Relaxed structures from a DFT study of these cases:
- a 2-atom Cu cluster on bare RuAl(110)
- a single Cu adatom on bare RuAl(110)
- a 3-atom Cu cluster on bare RuAl(110)
- a 4-atom Cu cluster on bare RuAl(110)
- a 5-atom Cu cluster on bare RuAl(110)
- a 6-atom Cu cluster on bare RuAl(110)

They can include metastable forms and reference structures, such as a clean host or a free molecule. Learned potentials proposed many of the starting structures, and made any amorphous part.

A slab (Al32CuRu32), relaxed in PBEsol with the first 32 atoms held:
65
Lattice="11.9071 0 0 -5.9535 8.4196 0 0 0 24.8" pbc="T T F"
Al 1.488 0 2
Al 4.465 0 2
Al 7.442 0 2
Al 10.419 0 2
Ru 0 2.105 2
Ru 2.977 2.105 2
Ru 5.954 2.105 2
Ru 8.93 2.105 2
Al -1.488 4.21 2
Al 1.488 4.21 2
Al 4.465 4.21 2
Al 7.442 4.21 2
Ru -2.977 6.315 2
Ru 0 6.315 2
Ru 2.977 6.315 2
Ru 5.954 6.315 2
Ru 0 0 4.105
Ru 2.977 0 4.105
Ru 5.954 0 4.105
Ru 8.93 0 4.105
Al -1.488 2.105 4.105
Al 1.488 2.105 4.105
Al 4.465 2.105 4.105
Al 7.442 2.105 4.105
Ru -2.977 4.21 4.105
Ru 0 4.21 4.105
Ru 2.977 4.21 4.105
Ru 5.954 4.21 4.105
Al -4.465 6.315 4.105
Al -1.488 6.315 4.105
Al 1.488 6.315 4.105
Al 4.465 6.315 4.105
Al 1.488 0 6.187
Al 4.465 0.004 6.181
Al 7.442 0 6.188
Ru -0.004 2.102 6.188
Ru 2.978 2.107 6.2
Ru 5.953 2.107 6.2
Ru 8.934 2.103 6.188
Al -1.488 4.21 6.185
Al 1.48 4.21 6.153
Al 4.465 4.21 6.207
Al 7.451 4.21 6.153
Ru -2.973 6.317 6.188
Ru -0.004 6.317 6.188
Ru 2.978 6.313 6.2
Ru 5.952 6.313 6.2
Al 4.465 8.416 6.181
Ru 8.949 0.002 8.263
Ru 11.889 0.002 8.263
Al -1.488 2.134 8.305
Al 1.482 2.075 8.303
Al 4.465 2.137 8.336
Al 7.449 2.075 8.303
Ru 0.031 4.21 8.251
Ru 2.898 4.21 8.285
Ru 6.032 4.21 8.285
Ru 8.9 4.21 8.251
Al -4.459 6.344 8.303
Al -1.488 6.286 8.305
Al 1.482 6.345 8.303
Al 4.465 6.282 8.336
Ru -2.959 8.417 8.263
Ru -0.018 8.418 8.264
Cu 4.465 4.199 10.136

A slab (Al32CuRu32, net moment 0.5 μB), relaxed in r2SCAN+rVV10 with the first 32 atoms held:
65
Lattice="11.9071 0 0 -5.9535 8.4196 0 0 0 24.8" pbc="T T F"
Al 1.488 0 2
Al 4.465 0 2
Al 7.442 0 2
Al 10.419 0 2
Ru 0 2.105 2
Ru 2.977 2.105 2
Ru 5.954 2.105 2
Ru 8.93 2.105 2
Al -1.488 4.21 2
Al 1.488 4.21 2
Al 4.465 4.21 2
Al 7.442 4.21 2
Ru -2.977 6.315 2
Ru 0 6.315 2
Ru 2.977 6.315 2
Ru 5.954 6.315 2
Ru 0 0 4.105
Ru 2.977 0 4.105
Ru 5.954 0 4.105
Ru 8.93 0 4.105
Al -1.488 2.105 4.105
Al 1.488 2.105 4.105
Al 4.465 2.105 4.105
Al 7.442 2.105 4.105
Ru -2.977 4.21 4.105
Ru 0 4.21 4.105
Ru 2.977 4.21 4.105
Ru 5.954 4.21 4.105
Al -4.465 6.315 4.105
Al -1.488 6.315 4.105
Al 1.488 6.315 4.105
Al 4.465 6.315 4.105
Al 1.488 0 6.193
Al 4.465 0.003 6.188
Al 7.442 0 6.193
Ru -0.003 2.101 6.192
Ru 2.979 2.106 6.207
Ru 5.951 2.106 6.207
Ru 8.934 2.101 6.192
Al -1.488 4.21 6.192
Al 1.477 4.21 6.157
Al 4.465 4.21 6.2
Al 7.454 4.21 6.157
Ru -2.973 6.319 6.192
Ru -0.003 6.319 6.192
Ru 2.979 6.314 6.207
Ru 5.951 6.314 6.207
Al 4.465 8.417 6.188
Ru 8.947 0.004 8.294
Ru 11.89 0.004 8.294
Al -1.488 2.136 8.288
Al 1.482 2.077 8.284
Al 4.465 2.136 8.324
Al 7.448 2.077 8.284
Ru 0.034 4.21 8.281
Ru 2.907 4.21 8.306
Ru 6.023 4.21 8.306
Ru 8.896 4.21 8.281
Al -4.459 6.343 8.284
Al -1.488 6.284 8.288
Al 1.483 6.343 8.284
Al 4.465 6.283 8.324
Ru -2.96 8.416 8.294
Ru -0.017 8.416 8.294
Cu 4.465 4.2 10.168

A slab (Al32CuRu32), relaxed in RPBE with the first 32 atoms held:
65
Lattice="11.9071 0 0 -5.9535 8.4196 0 0 0 24.8" pbc="T T F"
Al 1.488 0 2
Al 4.465 0 2
Al 7.442 0 2
Al 10.419 0 2
Ru 0 2.105 2
Ru 2.977 2.105 2
Ru 5.954 2.105 2
Ru 8.93 2.105 2
Al -1.488 4.21 2
Al 1.488 4.21 2
Al 4.465 4.21 2
Al 7.442 4.21 2
Ru -2.977 6.315 2
Ru 0 6.315 2
Ru 2.977 6.315 2
Ru 5.954 6.315 2
Ru 0 0 4.105
Ru 2.977 0 4.105
Ru 5.954 0 4.105
Ru 8.93 0 4.105
Al -1.488 2.105 4.105
Al 1.488 2.105 4.105
Al 4.465 2.105 4.105
Al 7.442 2.105 4.105
Ru -2.977 4.21 4.105
Ru 0 4.21 4.105
Ru 2.977 4.21 4.105
Ru 5.954 4.21 4.105
Al -4.465 6.315 4.105
Al -1.488 6.315 4.105
Al 1.488 6.315 4.105
Al 4.465 6.315 4.105
Al 1.488 0 6.242
Al 4.466 0.001 6.242
Al 7.442 0 6.242
Al 10.419 -0.001 6.242
Ru -0.002 2.104 6.24
Ru 8.933 2.104 6.24
Al -1.489 4.21 6.237
Al 1.486 4.21 6.22
Al 7.445 4.21 6.22
Ru -2.975 6.316 6.24
Ru -0.002 6.315 6.24
Ru 2.978 2.105 6.251
Ru 5.952 2.106 6.251
Al 4.465 4.21 6.259
Ru 2.978 6.315 6.251
Ru 5.952 6.314 6.251
Ru 8.936 0.005 8.384
Ru 11.901 0.005 8.384
Al -1.488 2.121 8.404
Al 1.488 2.094 8.402
Al 4.465 2.119 8.44
Al 7.442 2.094 8.402
Ru 0.017 4.21 8.37
Ru 2.938 4.21 8.415
Ru 5.992 4.21 8.415
Ru 8.914 4.21 8.371
Al -4.465 6.325 8.402
Al -1.489 6.299 8.404
Al 1.488 6.325 8.402
Al 4.465 6.3 8.44
Ru -2.971 8.415 8.384
Ru -0.006 8.415 8.385
Cu 4.466 4.207 10.385

A slab (Al32Cu2Ru32), relaxed in PBEsol with the first 32 atoms held:
66
Lattice="11.9071 0 0 -5.9535 8.4196 0 0 0 24.8" pbc="T T F"
Al 1.488 0 2
Al 4.465 0 2
Al 7.442 0 2
Al 10.419 0 2
Ru 0 2.105 2
Ru 2.977 2.105 2
Ru 5.954 2.105 2
Ru 8.93 2.105 2
Al -1.488 4.21 2
Al 1.488 4.21 2
Al 4.465 4.21 2
Al 7.442 4.21 2
Ru -2.977 6.315 2
Ru 0 6.315 2
Ru 2.977 6.315 2
Ru 5.954 6.315 2
Ru 0 0 4.105
Ru 2.977 0 4.105
Ru 5.954 0 4.105
Ru 8.93 0 4.105
Al -1.488 2.105 4.105
Al 1.488 2.105 4.105
Al 4.465 2.105 4.105
Al 7.442 2.105 4.105
Ru -2.977 4.21 4.105
Ru 0 4.21 4.105
Ru 2.977 4.21 4.105
Ru 5.954 4.21 4.105
Al -4.465 6.315 4.105
Al -1.488 6.315 4.105
Al 1.488 6.315 4.105
Al 4.465 6.315 4.105
Al 1.495 0 6.17
Al 4.458 0 6.171
Al 7.411 0.001 6.168
Al 10.449 0 6.169
Ru 0.006 2.11 6.197
Ru 2.977 2.11 6.187
Ru 5.947 2.11 6.196
Ru 8.931 2.094 6.206
Al -1.49 4.204 6.182
Al 1.49 4.216 6.183
Al 4.463 4.216 6.182
Al 7.444 4.204 6.184
Ru -2.977 6.31 6.187
Ru -0.006 6.31 6.198
Ru 2.977 6.327 6.208
Ru 5.96 6.31 6.198
Ru 8.927 0.011 8.24
Ru -2.979 8.418 8.25
Al -1.475 2.096 8.332
Al 1.494 2.104 8.309
Al 4.46 2.1 8.309
Al 7.429 2.101 8.333
Ru -2.974 4.209 8.259
Ru -0.002 4.207 8.262
Ru 2.979 4.202 8.258
Ru 5.952 4.207 8.263
Al -4.458 6.31 8.31
Al -1.495 6.316 8.31
Al 1.479 6.312 8.332
Al 4.475 6.316 8.331
Ru -5.916 8.418 8.29
Ru -0.032 8.418 8.29
Cu 1.641 8.323 10.19
Cu 4.313 8.319 10.185

A slab (Al32Cu2Ru32), relaxed in PBEsol with the first 32 atoms held:
66
Lattice="11.9071 0 0 -5.9535 8.4196 0 0 0 24.8" pbc="T T F"
Al 1.488 0 2
Al 4.465 0 2
Al 7.442 0 2
Al 10.419 0 2
Ru 0 2.105 2
Ru 2.977 2.105 2
Ru 5.954 2.105 2
Ru 8.93 2.105 2
Al -1.488 4.21 2
Al 1.488 4.21 2
Al 4.465 4.21 2
Al 7.442 4.21 2
Ru -2.977 6.315 2
Ru 0 6.315 2
Ru 2.977 6.315 2
Ru 5.954 6.315 2
Ru 0 0 4.105
Ru 2.977 0 4.105
Ru 5.954 0 4.105
Ru 8.93 0 4.105
Al -1.488 2.105 4.105
Al 1.488 2.105 4.105
Al 4.465 2.105 4.105
Al 7.442 2.105 4.105
Ru -2.977 4.21 4.105
Ru 0 4.21 4.105
Ru 2.977 4.21 4.105
Ru 5.954 4.21 4.105
Al -4.465 6.315 4.105
Al -1.488 6.315 4.105
Al 1.488 6.315 4.105
Al 4.465 6.315 4.105
Al 1.491 0.007 6.184
Al 4.463 0.007 6.184
Ru -0.006 2.101 6.198
Ru 2.977 2.118 6.208
Ru 5.96 2.101 6.198
Ru 8.93 2.101 6.188
Al -1.494 4.21 6.172
Al 1.458 4.211 6.169
Al 4.496 4.21 6.17
Al 7.447 4.21 6.171
Ru -2.977 6.319 6.187
Ru -0.006 6.321 6.196
Ru 2.977 6.304 6.205
Ru 5.96 6.321 6.196
Al 1.49 8.415 6.184
Al 4.463 8.415 6.184
Ru 2.976 4.228 8.243
Ru 8.93 4.208 8.25
Ru 8.931 0 8.259
Al 1.481 2.099 8.328
Al 4.473 2.1 8.328
Al 7.447 2.103 8.31
Al 10.413 2.104 8.31
Ru -0.03 4.207 8.291
Ru 5.985 4.207 8.291
Al -4.462 6.309 8.308
Al -1.491 6.308 8.308
Al 1.475 6.31 8.33
Al 4.478 6.309 8.329
Ru -2.976 8.406 8.258
Ru 0 8.415 8.262
Ru 5.952 8.415 8.261
Cu 1.644 4.046 10.19
Cu 4.309 4.048 10.189

A slab (Al32Cu2Ru32), relaxed in PBEsol with the first 32 atoms held:
66
Lattice="11.9071 0 0 -5.9535 8.4196 0 0 0 24.8" pbc="T T F"
Al 1.488 0 2
Al 4.465 0 2
Al 7.442 0 2
Al 10.419 0 2
Ru 0 2.105 2
Ru 2.977 2.105 2
Ru 5.954 2.105 2
Ru 8.93 2.105 2
Al -1.488 4.21 2
Al 1.488 4.21 2
Al 4.465 4.21 2
Al 7.442 4.21 2
Ru -2.977 6.315 2
Ru 0 6.315 2
Ru 2.977 6.315 2
Ru 5.954 6.315 2
Ru 0 0 4.105
Ru 2.977 0 4.105
Ru 5.954 0 4.105
Ru 8.93 0 4.105
Al -1.488 2.105 4.105
Al 1.488 2.105 4.105
Al 4.465 2.105 4.105
Al 7.442 2.105 4.105
Ru -2.977 4.21 4.105
Ru 0 4.21 4.105
Ru 2.977 4.21 4.105
Ru 5.954 4.21 4.105
Al -4.465 6.315 4.105
Al -1.488 6.315 4.105
Al 1.488 6.315 4.105
Al 4.465 6.315 4.105
Al 1.489 0 6.2
Al 4.478 0 6.164
Al 7.442 0 6.186
Al 10.405 0 6.161
Ru 0.001 2.1 6.202
Ru 2.976 2.101 6.202
Ru 5.957 2.108 6.186
Ru 8.927 2.108 6.186
Al -1.488 4.21 6.185
Al 1.488 4.206 6.179
Al 4.465 4.21 6.185
Al 7.442 4.213 6.179
Ru -2.978 6.318 6.202
Ru 0.004 6.311 6.187
Ru 2.973 6.311 6.186
Ru 5.955 6.318 6.202
Ru 3.042 0.002 8.286
Ru 5.943 0 8.258
Ru 8.944 -0.001 8.259
Ru 11.839 0.003 8.281
Al -1.502 2.13 8.299
Al 1.488 2.079 8.337
Al 4.479 2.126 8.299
Al 7.443 2.092 8.301
Ru 0.014 4.209 8.261
Ru 2.963 4.208 8.261
Ru 5.968 4.212 8.261
Ru 8.915 4.214 8.26
Al -4.467 6.344 8.337
Al -1.476 6.294 8.299
Al 1.489 6.326 8.302
Al 4.453 6.292 8.298
Cu -4.467 8.417 10.139
Cu -4.345 8.247 12.35

A slab (Al32Cu2Ru32, net moment 0.2 μB), relaxed in r2SCAN+rVV10 with the first 32 atoms held:
66
Lattice="11.9071 0 0 -5.9535 8.4196 0 0 0 24.8" pbc="T T F"
Al 1.488 0 2
Al 4.465 0 2
Al 7.442 0 2
Al 10.419 0 2
Ru 0 2.105 2
Ru 2.977 2.105 2
Ru 5.954 2.105 2
Ru 8.93 2.105 2
Al -1.488 4.21 2
Al 1.488 4.21 2
Al 4.465 4.21 2
Al 7.442 4.21 2
Ru -2.977 6.315 2
Ru 0 6.315 2
Ru 2.977 6.315 2
Ru 5.954 6.315 2
Ru 0 0 4.105
Ru 2.977 0 4.105
Ru 5.954 0 4.105
Ru 8.93 0 4.105
Al -1.488 2.105 4.105
Al 1.488 2.105 4.105
Al 4.465 2.105 4.105
Al 7.442 2.105 4.105
Ru -2.977 4.21 4.105
Ru 0 4.21 4.105
Ru 2.977 4.21 4.105
Ru 5.954 4.21 4.105
Al -4.465 6.315 4.105
Al -1.488 6.315 4.105
Al 1.488 6.315 4.105
Al 4.465 6.315 4.105
Al 1.49 0.007 6.189
Al 4.464 0.007 6.189
Ru -0.006 2.101 6.202
Ru 2.977 2.115 6.214
Ru 5.96 2.101 6.202
Ru 8.93 2.098 6.192
Al -1.497 4.21 6.175
Al 1.458 4.21 6.17
Al 4.495 4.21 6.171
Al 7.45 4.21 6.175
Ru -2.977 6.321 6.191
Ru -0.006 6.32 6.2
Ru 2.977 6.307 6.211
Ru 5.96 6.32 6.2
Al 1.489 8.415 6.189
Al 4.464 8.415 6.189
Ru 8.931 0.001 8.287
Al 1.479 2.102 8.312
Al 4.474 2.103 8.312
Al 7.448 2.104 8.293
Al 10.413 2.105 8.293
Ru -0.032 4.207 8.316
Ru 2.976 4.226 8.269
Ru 5.987 4.207 8.316
Ru 8.93 4.208 8.28
Al -4.462 6.308 8.291
Al -1.492 6.307 8.291
Al 1.474 6.306 8.314
Al 4.479 6.305 8.314
Ru -2.976 8.406 8.287
Ru 0.001 8.415 8.291
Ru 5.952 8.415 8.29
Cu 1.643 4.04 10.216
Cu 4.311 4.041 10.215

A slab (Al32Cu2Ru32), relaxed in RPBE with the first 32 atoms held:
66
Lattice="11.9071 0 0 -5.9535 8.4196 0 0 0 24.8" pbc="T T F"
Al 1.488 0 2
Al 4.465 0 2
Al 7.442 0 2
Al 10.419 0 2
Ru 0 2.105 2
Ru 2.977 2.105 2
Ru 5.954 2.105 2
Ru 8.93 2.105 2
Al -1.488 4.21 2
Al 1.488 4.21 2
Al 4.465 4.21 2
Al 7.442 4.21 2
Ru -2.977 6.315 2
Ru 0 6.315 2
Ru 2.977 6.315 2
Ru 5.954 6.315 2
Ru 0 0 4.105
Ru 2.977 0 4.105
Ru 5.954 0 4.105
Ru 8.93 0 4.105
Al -1.488 2.105 4.105
Al 1.488 2.105 4.105
Al 4.465 2.105 4.105
Al 7.442 2.105 4.105
Ru -2.977 4.21 4.105
Ru 0 4.21 4.105
Ru 2.977 4.21 4.105
Ru 5.954 4.21 4.105
Al -4.465 6.315 4.105
Al -1.488 6.315 4.105
Al 1.488 6.315 4.105
Al 4.465 6.315 4.105
Al 1.49 0.006 6.241
Al 4.463 0.006 6.241
Ru 8.93 2.1 6.238
Al -1.494 4.21 6.226
Al 1.467 4.21 6.231
Al 4.487 4.21 6.231
Al 7.447 4.21 6.226
Ru -2.977 6.319 6.238
Ru -0.005 6.318 6.248
Ru 5.959 6.318 6.248
Al 1.49 8.415 6.241
Al 4.463 8.415 6.24
Ru -0.005 2.103 6.251
Ru 2.977 2.116 6.261
Ru 5.958 2.103 6.251
Ru 2.977 6.305 6.257
Al 1.482 2.102 8.432
Al 4.472 2.103 8.432
Al 7.449 2.102 8.409
Al 10.412 2.103 8.409
Ru -0.029 4.207 8.408
Ru 2.976 4.223 8.397
Ru 5.985 4.207 8.408
Ru 8.93 4.208 8.365
Al -4.461 6.311 8.407
Al -1.492 6.309 8.407
Al 1.477 6.308 8.432
Al 4.477 6.307 8.432
Ru -2.976 8.408 8.377
Ru 0 8.415 8.382
Ru 2.977 8.419 8.379
Ru 5.952 8.415 8.381
Cu 1.624 4.042 10.404
Cu 4.329 4.043 10.402

A slab (Al32Cu2Ru32, net moment 0.2 μB), relaxed in r2SCAN+rVV10 with the first 32 atoms held:
66
Lattice="11.9071 0 0 -5.9535 8.4196 0 0 0 24.8" pbc="T T F"
Al 1.488 0 2
Al 4.465 0 2
Al 7.442 0 2
Al 10.419 0 2
Ru 0 2.105 2
Ru 2.977 2.105 2
Ru 5.954 2.105 2
Ru 8.93 2.105 2
Al -1.488 4.21 2
Al 1.488 4.21 2
Al 4.465 4.21 2
Al 7.442 4.21 2
Ru -2.977 6.315 2
Ru 0 6.315 2
Ru 2.977 6.315 2
Ru 5.954 6.315 2
Ru 0 0 4.105
Ru 2.977 0 4.105
Ru 5.954 0 4.105
Ru 8.93 0 4.105
Al -1.488 2.105 4.105
Al 1.488 2.105 4.105
Al 4.465 2.105 4.105
Al 7.442 2.105 4.105
Ru -2.977 4.21 4.105
Ru 0 4.21 4.105
Ru 2.977 4.21 4.105
Ru 5.954 4.21 4.105
Al -4.465 6.315 4.105
Al -1.488 6.315 4.105
Al 1.488 6.315 4.105
Al 4.465 6.315 4.105
Al 1.459 -0.001 6.169
Al 4.496 0 6.173
Al 7.449 0.001 6.178
Al 10.41 0 6.178
Ru -0.006 2.109 6.203
Ru 2.976 2.094 6.214
Ru 5.96 2.109 6.201
Ru 8.931 2.112 6.193
Al -1.489 4.215 6.186
Al 1.49 4.204 6.19
Al 4.464 4.204 6.19
Al 7.442 4.215 6.192
Ru -2.977 6.322 6.21
Ru 0.006 6.309 6.198
Ru 2.976 6.309 6.191
Ru 5.948 6.309 6.2
Ru 5.985 0.009 8.319
Ru 8.925 0.003 8.282
Ru 11.885 0.001 8.315
Al 1.481 2.112 8.311
Al 4.472 2.112 8.306
Al 7.449 2.113 8.293
Al 10.415 2.094 8.294
Ru -2.967 4.208 8.287
Ru -0.006 4.214 8.29
Ru 2.977 4.23 8.287
Ru 5.95 4.218 8.291
Al -1.472 6.33 8.306
Al 1.487 6.322 8.29
Al 4.462 6.33 8.292
Al 7.43 6.315 8.316
Ru -2.981 8.398 8.273
Cu 1.644 0.202 10.223
Cu 4.298 0.276 10.214

A slab (Al32Cu2Ru32), relaxed in RPBE with the first 32 atoms held:
66
Lattice="11.9071 0 0 -5.9535 8.4196 0 0 0 24.8" pbc="T T F"
Al 1.488 0 2
Al 4.465 0 2
Al 7.442 0 2
Al 10.419 0 2
Ru 0 2.105 2
Ru 2.977 2.105 2
Ru 5.954 2.105 2
Ru 8.93 2.105 2
Al -1.488 4.21 2
Al 1.488 4.21 2
Al 4.465 4.21 2
Al 7.442 4.21 2
Ru -2.977 6.315 2
Ru 0 6.315 2
Ru 2.977 6.315 2
Ru 5.954 6.315 2
Ru 0 0 4.105
Ru 2.977 0 4.105
Ru 5.954 0 4.105
Ru 8.93 0 4.105
Al -1.488 2.105 4.105
Al 1.488 2.105 4.105
Al 4.465 2.105 4.105
Al 7.442 2.105 4.105
Ru -2.977 4.21 4.105
Ru 0 4.21 4.105
Ru 2.977 4.21 4.105
Ru 5.954 4.21 4.105
Al -4.465 6.315 4.105
Al -1.488 6.315 4.105
Al 1.488 6.315 4.105
Al 4.465 6.315 4.105
Al 4.475 0 6.223
Al 7.442 0 6.244
Al 10.407 0 6.221
Ru 5.957 2.107 6.236
Ru 8.927 2.108 6.235
Al -1.488 4.21 6.243
Al 1.488 4.206 6.238
Al 4.466 4.21 6.243
Al 7.442 4.214 6.238
Ru 0.003 6.312 6.236
Ru 2.974 6.311 6.236
Al 1.49 0 6.257
Ru 0.001 2.1 6.252
Ru 2.975 2.101 6.252
Ru -2.979 6.318 6.253
Ru 5.955 6.319 6.253
Ru 3.033 0.003 8.417
Ru 5.942 0 8.377
Ru 8.944 0 8.379
Ru 11.85 0.003 8.408
Al -1.501 2.128 8.394
Al 1.488 2.078 8.438
Al 4.478 2.126 8.394
Al 7.442 2.092 8.399
Ru 0.013 4.209 8.384
Ru 2.964 4.208 8.383
Ru 5.968 4.213 8.383
Ru 8.916 4.213 8.382
Al -4.466 6.345 8.442
Al -1.477 6.294 8.394
Al 1.489 6.327 8.4
Al 4.454 6.293 8.394
Cu -4.466 8.408 10.37
Cu -4.238 8.194 12.64

A slab (Al32Cu3Ru32), relaxed in PBEsol with the first 32 atoms held:
67
Lattice="11.9071 0 0 -5.9535 8.4196 0 0 0 24.8" pbc="T T F"
Al 1.488 0 2
Al 4.465 0 2
Al 7.442 0 2
Al 10.419 0 2
Ru 0 2.105 2
Ru 2.977 2.105 2
Ru 5.954 2.105 2
Ru 8.93 2.105 2
Al -1.488 4.21 2
Al 1.488 4.21 2
Al 4.465 4.21 2
Al 7.442 4.21 2
Ru -2.977 6.315 2
Ru 0 6.315 2
Ru 2.977 6.315 2
Ru 5.954 6.315 2
Ru 0 0 4.105
Ru 2.977 0 4.105
Ru 5.954 0 4.105
Ru 8.93 0 4.105
Al -1.488 2.105 4.105
Al 1.488 2.105 4.105
Al 4.465 2.105 4.105
Al 7.442 2.105 4.105
Ru -2.977 4.21 4.105
Ru 0 4.21 4.105
Ru 2.977 4.21 4.105
Ru 5.954 4.21 4.105
Al -4.465 6.315 4.105
Al -1.488 6.315 4.105
Al 1.488 6.315 4.105
Al 4.465 6.315 4.105
Al 1.486 0.006 6.2
Al 10.421 0.006 6.2
Ru 0 2.115 6.211
Ru 3.003 2.103 6.179
Ru 5.954 2.097 6.183
Ru 8.904 2.103 6.179
Al -1.516 4.206 6.19
Al 1.516 4.206 6.19
Al 4.479 4.214 6.16
Al 7.429 4.214 6.16
Ru -2.982 6.318 6.203
Ru 0 6.294 6.212
Ru 2.982 6.318 6.203
Ru 5.954 6.321 6.188
Al -1.483 8.408 6.176
Al 1.483 8.408 6.176
Ru 5.953 4.228 8.249
Ru 0 0.094 8.31
Al 1.637 2.105 8.275
Al 4.494 2.097 8.306
Al 7.414 2.098 8.306
Al 10.27 2.104 8.275
Ru 0 4.166 8.287
Ru 3.072 4.244 8.293
Ru 8.836 4.244 8.293
Al -1.483 6.267 8.335
Al 1.483 6.266 8.335
Al -4.506 6.377 8.312
Al 4.506 6.377 8.312
Ru -2.931 8.388 8.265
Ru 0 8.399 8.255
Ru 2.931 8.388 8.265
Cu 0 2.092 10.037
Cu -1.414 4.101 10.214
Cu 1.414 4.101 10.214

A slab (Al32Cu3Ru32), relaxed in PBEsol with the first 32 atoms held:
67
Lattice="11.9071 0 0 -5.9535 8.4196 0 0 0 24.8" pbc="T T F"
Al 1.488 0 2
Al 4.465 0 2
Al 7.442 0 2
Al 10.419 0 2
Ru 0 2.105 2
Ru 2.977 2.105 2
Ru 5.954 2.105 2
Ru 8.93 2.105 2
Al -1.488 4.21 2
Al 1.488 4.21 2
Al 4.465 4.21 2
Al 7.442 4.21 2
Ru -2.977 6.315 2
Ru 0 6.315 2
Ru 2.977 6.315 2
Ru 5.954 6.315 2
Ru 0 0 4.105
Ru 2.977 0 4.105
Ru 5.954 0 4.105
Ru 8.93 0 4.105
Al -1.488 2.105 4.105
Al 1.488 2.105 4.105
Al 4.465 2.105 4.105
Al 7.442 2.105 4.105
Ru -2.977 4.21 4.105
Ru 0 4.21 4.105
Ru 2.977 4.21 4.105
Ru 5.954 4.21 4.105
Al -4.465 6.315 4.105
Al -1.488 6.315 4.105
Al 1.488 6.315 4.105
Al 4.465 6.315 4.105
Al 7.448 0.013 6.177
Al 10.412 0.013 6.176
Ru 0.006 2.101 6.203
Ru 2.977 2.099 6.188
Ru 5.948 2.101 6.203
Ru 8.931 2.128 6.211
Al -1.458 4.214 6.191
Al 1.501 4.205 6.16
Al 4.453 4.205 6.162
Al 7.411 4.214 6.191
Ru -2.976 6.303 6.209
Ru 0.027 6.318 6.179
Ru 2.977 6.322 6.182
Ru 5.926 6.317 6.178
Al -4.462 8.412 6.202
Al -1.491 8.413 6.202
Ru 2.974 4.191 8.249
Ru 6.003 0.032 8.267
Ru 8.932 0.021 8.257
Ru 11.855 0.03 8.267
Al 1.529 2.037 8.311
Al 4.424 2.042 8.312
Al -1.495 2.156 8.333
Al 7.45 2.154 8.333
Ru 0.099 4.176 8.296
Ru 5.858 4.176 8.297
Ru -2.978 4.263 8.282
Al -1.335 6.316 8.273
Al 1.518 6.324 8.303
Al 4.435 6.319 8.303
Al 7.289 6.318 8.273
Ru -2.976 8.32 8.312
Cu -2.977 6.296 10.034
Cu -1.568 4.279 10.214
Cu 7.524 4.276 10.216

A slab (Al32Cu3Ru32), relaxed in PBEsol with the first 32 atoms held:
67
Lattice="11.9071 0 0 -5.9535 8.4196 0 0 0 24.8" pbc="T T F"
Al 1.488 0 2
Al 4.465 0 2
Al 7.442 0 2
Al 10.419 0 2
Ru 0 2.105 2
Ru 2.977 2.105 2
Ru 5.954 2.105 2
Ru 8.93 2.105 2
Al -1.488 4.21 2
Al 1.488 4.21 2
Al 4.465 4.21 2
Al 7.442 4.21 2
Ru -2.977 6.315 2
Ru 0 6.315 2
Ru 2.977 6.315 2
Ru 5.954 6.315 2
Ru 0 0 4.105
Ru 2.977 0 4.105
Ru 5.954 0 4.105
Ru 8.93 0 4.105
Al -1.488 2.105 4.105
Al 1.488 2.105 4.105
Al 4.465 2.105 4.105
Al 7.442 2.105 4.105
Ru -2.977 4.21 4.105
Ru 0 4.21 4.105
Ru 2.977 4.21 4.105
Ru 5.954 4.21 4.105
Al -4.465 6.315 4.105
Al -1.488 6.315 4.105
Al 1.488 6.315 4.105
Al 4.465 6.315 4.105
Al 4.468 0.009 6.184
Al 7.439 0.009 6.184
Ru 0 2.094 6.182
Ru 2.969 2.1 6.198
Ru 5.954 2.119 6.206
Ru 8.938 2.099 6.198
Al -1.475 4.21 6.17
Al 1.475 4.21 6.171
Al 4.428 4.21 6.17
Al 7.48 4.21 6.17
Ru -2.969 6.32 6.197
Ru 0 6.325 6.182
Ru 2.969 6.321 6.197
Ru 5.954 6.3 6.204
Al -4.468 8.412 6.184
Al 4.468 8.411 6.185
Ru 5.953 4.22 8.213
Ru 5.954 0.005 8.263
Al -1.475 2.098 8.305
Al 1.474 2.1 8.306
Al 4.445 2.111 8.33
Al 7.463 2.111 8.33
Ru -2.937 4.208 8.308
Ru -0.001 4.209 8.262
Ru 2.938 4.208 8.308
Al -4.442 6.304 8.331
Al -1.476 6.317 8.305
Al 1.476 6.315 8.305
Al 4.442 6.305 8.331
Ru -2.977 8.417 8.262
Ru 2.976 8.417 8.262
Ru 5.954 8.408 8.264
Cu 4.58 4.138 10.187
Cu 7.328 4.139 10.186
Cu 5.954 4.056 12.04
